Relaxed crystal structures

Li2Pd2O5 (P21/m), relaxed in r2SCAN:
{"group": "P2_1/m", "cell": {"a": 11.85, "b": 3.078, "c": 5.412, "beta": 99.72}, "sites": [["Li", "2e", 0.5704, 0.25, 0.5043], ["Li", "2e", 0.5744, 0.25, 0.032], ["Pd", "2e", 0.2713, 0.25, 0.6676], ["Pd", "2e", 0.9084, 0.25, 0.1057], ["O", "2e", 0.4512, 0.25, 0.7335], ["O", "2e", 0.7276, 0.25, 0.5621], ["O", "2e", 0.7356, 0.25, 0.0875], ["O", "2e", 0.1012, 0.25, 0.6583], ["O", "2e", 0.0781, 0.25, 0.1279]]}

Pd2Ta4O13 (P-1), relaxed in r2SCAN:
{"group": "P-1", "cell": {"a": 8.569, "b": 8.222, "c": 4.023, "alpha": 79.53, "beta": 88.24, "gamma": 89.81}, "sites": [["O", "1a", 0, 0, 0], ["Pd", "1b", 0, 0, 0.5], ["Pd", "1e", 0.5, 0.5, 0], ["Ta", "2i", 0.2299, 0.1785, 0.9148], ["Ta", "2i", 0.8317, 0.244, 0.9184], ["O", "2i", 0.4005, 0.3084, 0.8758], ["O", "2i", 0.7051, 0.4209, 0.8734], ["O", "2i", 0.0477, 0.3173, 0.8775], ["O", "2i", 0.7017, 0.0499, 0.0024], ["O", "2i", 0.1926, 0.1481, 0.4302], ["O", "2i", 0.8605, 0.2037, 0.4326]]}
